Relaxed surfaces of Cs2Rb2PdTe2Cl2 (Pbam)

Miller indices refer to the conventional cell with roughly a = 8.1 Å, b = 19.1 Å, c = 4.1 Å. A slab's termination, or an adsorbate's site, needn't be the most stable one. Unless it was free, the lattice is the bulk crystal's, which may come from another functional.

A (110) slab (16 Cl, 16 Cs, 8 Pd, 16 Rb and 16 Te atoms), relaxed in r2SCAN+rVV10 with the first 32 atoms held:
72
Lattice="8.0684 0 0 0 20.5589 0 0 0 31.2499" pbc="T T F"
Pd 0 3.181 12.852
Pd 4.034 3.181 12.852
Cl 2.017 8.321 12.852
Cl 6.051 8.321 12.852
Pd 0 13.46 12.852
Pd 4.034 13.46 12.852
Cl 2.017 18.6 12.853
Cl 6.051 18.6 12.853
Rb 0 0.305 14.083
Rb 4.034 0.305 14.083
Rb 0 10.585 14.082
Rb 4.034 10.585 14.082
Te 2.017 3.863 14.445
Te 6.051 3.863 14.445
Te 2.017 14.141 14.445
Te 6.051 14.141 14.445
Cs 0 6.979 15.625
Cs 4.034 6.979 15.625
Cs 0 17.259 15.625
Cs 4.034 17.259 15.625
Cl 2.017 9.911 16.569
Cl 6.051 9.911 16.569
Cl 2.017 20.191 16.57
Cl 6.051 20.191 16.57
Cs 0 2.563 17.514
Cs 4.034 2.563 17.514
Cs 0 12.843 17.514
Cs 4.034 12.843 17.514
Te 2.017 5.68 18.694
Te 6.051 5.68 18.694
Te 2.017 15.96 18.694
Te 6.051 15.96 18.694
Cs 0 4.483 8.423
Cs 0 14.762 8.422
Cl 1.926 7.086 9.195
Cl 6.143 7.086 9.195
Cl 1.926 17.366 9.196
Cl 6.143 17.366 9.196
Cs 0 9.641 10.247
Cs 4.034 9.593 10.214
Cs 0 19.92 10.248
Cs 4.034 19.872 10.215
Te 2.013 2.541 11.224
Te 6.055 2.541 11.224
Te 2.013 12.821 11.224
Te 6.055 12.821 11.224
Rb 4.034 5.922 11.304
Rb 4.034 16.201 11.304
Rb 0 6.115 11.739
Rb 0 16.394 11.739
Rb 4.034 9.11 18.943
Rb 4.034 19.39 18.943
Rb 0 9.156 19.323
Rb 0 19.436 19.324
Pd 0 6.158 20.338
Pd 4.034 6.234 20.342
Pd 0 16.438 20.338
Pd 4.034 16.513 20.341
Cl 2.103 1.152 20.431
Cl 5.965 1.152 20.431
Cl 2.103 11.431 20.431
Cl 5.965 11.431 20.431
Rb 0 3.326 21.613
Rb 4.034 3.462 21.589
Rb 0 13.605 21.613
Rb 4.034 13.741 21.589
Te 1.996 6.574 22.038
Te 6.073 6.574 22.038
Te 1.996 16.853 22.038
Te 6.073 16.853 22.038
Cs 4.034 9.521 22.768
Cs 4.034 19.8 22.768

A (110) slab (16 Cl, 16 Cs, 8 Pd, 16 Rb and 16 Te atoms), relaxed in r2SCAN+rVV10 with the first 28 atoms held:
72
Lattice="8.0684 0 0 0 20.5589 0 0 0 31.2503" pbc="T T F"
Rb 0 3.486 13.138
Rb 4.034 3.486 13.138
Rb 0 13.765 13.138
Rb 4.034 13.765 13.138
Te 2.017 7.044 13.5
Te 6.051 7.044 13.5
Te 2.017 17.322 13.501
Te 6.051 17.322 13.501
Cs 0 10.16 14.68
Cs 4.034 10.16 14.68
Cs 0 20.44 14.68
Cs 4.034 20.44 14.68
Cl 2.017 2.813 15.625
Cl 6.051 2.813 15.625
Cl 2.017 13.091 15.625
Cl 6.051 13.091 15.625
Cs 0 5.744 16.57
Cs 4.034 5.744 16.57
Cs 0 16.024 16.57
Cs 4.034 16.024 16.57
Te 2.017 8.861 17.75
Te 6.051 8.861 17.75
Te 2.017 19.141 17.75
Te 6.051 19.141 17.75
Rb 0 2.139 18.112
Rb 4.034 2.139 18.112
Rb 0 12.418 18.112
Rb 4.034 12.418 18.112
Cl 2.017 0.427 8.22
Cl 2.017 10.706 8.22
Cs 0.042 2.892 9.264
Cs 3.992 2.892 9.264
Cs 0.042 13.172 9.265
Cs 3.992 13.172 9.265
Te 6.051 5.921 10.235
Te 6.051 16.201 10.235
Te 2.017 5.853 10.265
Te 2.017 16.133 10.265
Rb 0.116 9.181 10.355
Rb 3.918 9.181 10.355
Rb 0.116 19.46 10.355
Rb 3.918 19.46 10.355
Cl 6.051 1.24 11.561
Cl 6.051 11.52 11.56
Cl 2.017 1.246 11.927
Pd 4.037 6.415 11.898
Pd 8.066 6.415 11.898
Cl 2.017 11.525 11.926
Pd 4.037 16.695 11.898
Pd 8.066 16.695 11.898
Cl 6.051 4.379 19.324
Cl 6.051 14.659 19.323
Pd 0.002 9.489 19.352
Pd 4.032 9.489 19.352
Pd 0.002 19.769 19.352
Pd 4.032 19.769 19.352
Cl 2.017 4.385 19.69
Cl 2.017 14.665 19.689
Rb 4.151 6.724 20.895
Rb 7.952 6.724 20.895
Rb 4.151 17.003 20.895
Rb 7.952 17.003 20.895
Te 2.017 9.983 21.015
Te 6.051 10.051 20.985
Te 2.017 20.262 21.015
Te 6.051 20.33 20.985
Cs 4.076 2.733 21.986
Cs 8.026 2.733 21.986
Cs 4.076 13.012 21.986
Cs 8.026 13.012 21.986
Cl 6.051 5.199 23.031
Cl 6.051 15.478 23.03

A (110) slab (8 Cl, 8 Cs, 4 Pd, 8 Rb and 8 Te atoms), relaxed in r2SCAN+rVV10 with the first 14 atoms held:
36
Lattice="4.0342 0 0 0 20.5589 0 0 0 30.07" pbc="T T F"
Pd 0 3.181 12.852
Cl 2.017 8.321 12.852
Pd 0 13.46 12.852
Cl 2.017 18.6 12.853
Rb 0 0.305 14.083
Rb 0 10.585 14.082
Te 2.017 3.863 14.445
Te 2.017 14.141 14.445
Cs 0 6.979 15.625
Cs 0 17.259 15.625
Cl 2.017 9.911 16.569
Cl 2.017 20.191 16.57
Cs 0 2.563 17.514
Cs 0 12.843 17.514
Cs 0 4.241 8.579
Cs 0 14.52 8.579
Cl 2.017 6.817 9.288
Cl 2.017 17.097 9.288
Cs 0 9.529 10.27
Cs 0 19.809 10.27
Te 2.017 2.468 11.218
Te 2.017 12.748 11.217
Rb 0 6.075 11.868
Rb 0 16.355 11.868
Te 2.017 5.655 18.363
Te 2.017 15.935 18.362
Rb 0 9.266 19.421
Rb 0 19.546 19.422
Pd 0 6.077 19.975
Pd 0 16.356 19.975
Cl 2.017 1.461 20.156
Cl 2.017 11.741 20.155
Te 2.017 6.605 21.614
Te 2.017 16.884 21.615
Rb 0 3.398 21.705
Rb 0 13.677 21.704

A (010) slab (4 Cl, 4 Cs, 2 Pd, 4 Rb and 4 Te atoms), relaxed in r2SCAN+rVV10 with the first 9 atoms held:
18
Lattice="4.0342 0 0 0 8.0868 0 0 0 34.5554" pbc="T T F"
Te 2.017 2.311 14.513
Pd 0 4.043 14.513
Te 2.017 5.776 14.513
Cs 0 0 16.915
Rb 0 4.043 17.641
Cl 2.017 2.021 19.238
Cl 2.017 6.065 19.239
Rb 0 0 20.836
Cs 0 4.043 21.562
Rb 0 0 8.464
Cl 2.017 1.913 9.843
Cl 2.017 6.175 9.844
Rb 0 4.044 11.256
Cs 0 0 12.255
Te 2.017 1.714 23.932
Te 2.017 6.373 23.933
Pd 0 0 24.066
Cs 0 4.043 25.968

A (130) slab (12 Cl, 12 Cs, 6 Pd, 12 Rb and 12 Te atoms), relaxed in r2SCAN+rVV10 with the first 24 atoms held:
54
Lattice="4.0342 0 0 0 30.7544 0 0 0 31.3254" pbc="T T F"
Rb 0 5.683 13.195
Cl 2.017 8.259 13.178
Rb 0 10.836 13.16
Rb 0 21.06 13.195
Cl 2.017 23.636 13.177
Rb 0 26.213 13.16
Te 2.017 2.394 14.598
Te 2.017 17.771 14.598
Cs 0 14.472 15.072
Cs 0 29.849 15.072
Pd 0 3.76 15.663
Cl 2.017 11.45 15.663
Pd 0 19.138 15.663
Cl 2.017 26.826 15.663
Cs 0 8.426 16.253
Cs 0 23.803 16.253
Te 2.017 5.127 16.728
Te 2.017 20.504 16.727
Rb 0 1.838 18.13
Cl 2.017 14.639 18.148
Rb 0 17.215 18.13
Cl 2.017 30.016 18.147
Rb 0 12.062 18.166
Rb 0 27.439 18.165
Rb 0 29.779 8.14
Cl 2.017 1.629 8.281
Rb 0 4.033 8.299
Te 2.017 26.744 9.402
Te 2.017 11.396 9.78
Cs 0 23.329 10.206
Cs 0 8.417 10.263
Cl 2.017 5.174 10.434
Pd 0 28.003 10.615
Pd 0 12.838 10.718
Cl 2.017 20.542 10.687
Cs 0 17.451 11.254
Cs 0 1.756 11.415
Te 2.017 14.173 11.811
Te 2.017 29.322 11.754
Te 2.017 24.102 19.514
Te 2.017 8.953 19.571
Cs 0 5.765 19.911
Cs 0 20.824 20.071
Cl 2.017 17.734 20.638
Pd 0 25.437 20.607
Pd 0 10.272 20.71
Cl 2.017 2.347 20.891
Cs 0 14.946 21.119
Cs 0 29.858 21.063
Te 2.017 26.879 21.545
Te 2.017 11.531 21.923
Rb 0 3.488 23.026
Cl 2.017 5.891 23.045
Rb 0 8.496 23.185

A (201) slab (16 Cl, 16 Cs, 8 Pd, 16 Rb and 16 Te atoms), relaxed in r2SCAN+rVV10 with the first 36 atoms held:
72
Lattice="11.4234 0 0 0 18.9016 0 0 0 25.3562" pbc="T T F"
Te 5.526 0 11.046
Te 11.238 9.451 11.046
Cl 0.019 14.177 11.25
Cl 5.731 14.176 11.25
Pd 2.875 0 11.25
Cs 8.587 2.402 11.25
Rb 2.875 3.128 11.25
Cl 0.02 4.726 11.25
Cl 5.732 4.725 11.25
Rb 8.587 6.323 11.25
Cs 2.875 7.049 11.25
Pd 8.587 9.451 11.25
Cs 2.875 11.852 11.25
Rb 8.587 12.579 11.25
Rb 2.875 15.774 11.25
Cs 8.587 16.5 11.25
Te 0.224 0 11.454
Te 5.936 9.45 11.454
Te 2.677 0 13.902
Te 8.389 9.451 13.902
Pd 0.026 0 14.106
Cs 5.738 2.402 14.106
Rb 0.026 3.128 14.106
Cl 2.882 4.725 14.106
Cl 8.594 4.726 14.106
Rb 5.738 6.323 14.106
Cs 0.026 7.049 14.106
Pd 5.738 9.451 14.106
Cs 0.026 11.852 14.106
Rb 5.738 12.579 14.106
Cl 2.882 14.176 14.106
Cl 8.593 14.177 14.106
Rb 0.026 15.774 14.106
Cs 5.738 16.5 14.106
Te 8.798 0 14.31
Te 3.087 9.45 14.31
Te 8.393 0 8.139
Te 2.681 9.451 8.139
Rb 5.768 3.136 8.252
Rb 0.056 6.315 8.252
Rb 0.056 12.587 8.252
Rb 5.768 15.766 8.252
Cs 0.063 2.381 8.405
Cs 5.775 7.07 8.405
Cs 5.775 11.832 8.405
Cs 0.063 16.521 8.405
Pd 5.858 0 8.547
Cl 8.633 4.681 8.456
Cl 2.921 4.77 8.456
Pd 0.146 9.451 8.547
Cl 2.92 14.132 8.455
Cl 8.632 14.22 8.455
Te 3.228 0 8.59
Te 8.94 9.45 8.59
Pd 8.467 0 16.809
Te 11.097 0 16.766
Pd 2.755 9.451 16.809
Te 5.385 9.451 16.766
Cl 5.693 4.681 16.901
Cl 11.404 4.769 16.901
Cl 11.404 14.131 16.901
Cl 5.692 14.221 16.901
Cs 2.838 2.381 16.951
Cs 8.55 7.07 16.951
Cs 8.55 11.832 16.951
Cs 2.839 16.521 16.951
Rb 8.557 3.136 17.104
Rb 2.845 6.315 17.104
Rb 2.845 12.587 17.104
Rb 8.557 15.766 17.104
Te 5.932 0 17.217
Te 0.22 9.45 17.217
